Relaxed crystal structures

Ti5TaC3 (C2/m), relaxed in r2SCAN:
{"group": "C2/m", "cell": {"a": 10.578, "b": 18.338, "c": 6.1, "beta": 125.4}, "sites": [["Ti", "4i", 0.2432, 0, 0.728], ["Ta", "8j", 0.2465, 0.3332, 0.7396], ["Ti", "4i", 0.2426, 0, 0.2544], ["Ti", "8j", 0.2449, 0.3339, 0.2532], ["Ti", "8j", 0.0035, 0.0794, 0.253], ["Ti", "8j", 0.0062, 0.4131, 0.2544], ["Ti", "8j", 0.0038, 0.2534, 0.2515], ["C", "2a", 0, 0, 0], ["C", "4g", 0, 0.3342, 0], ["C", "2c", 0, 0, 0.5], ["C", "4h", 0, 0.3334, 0.5], ["C", "8j", 0.2495, 0.0833, 0.5007], ["C", "4f", 0.25, 0.25, 0.5]]}
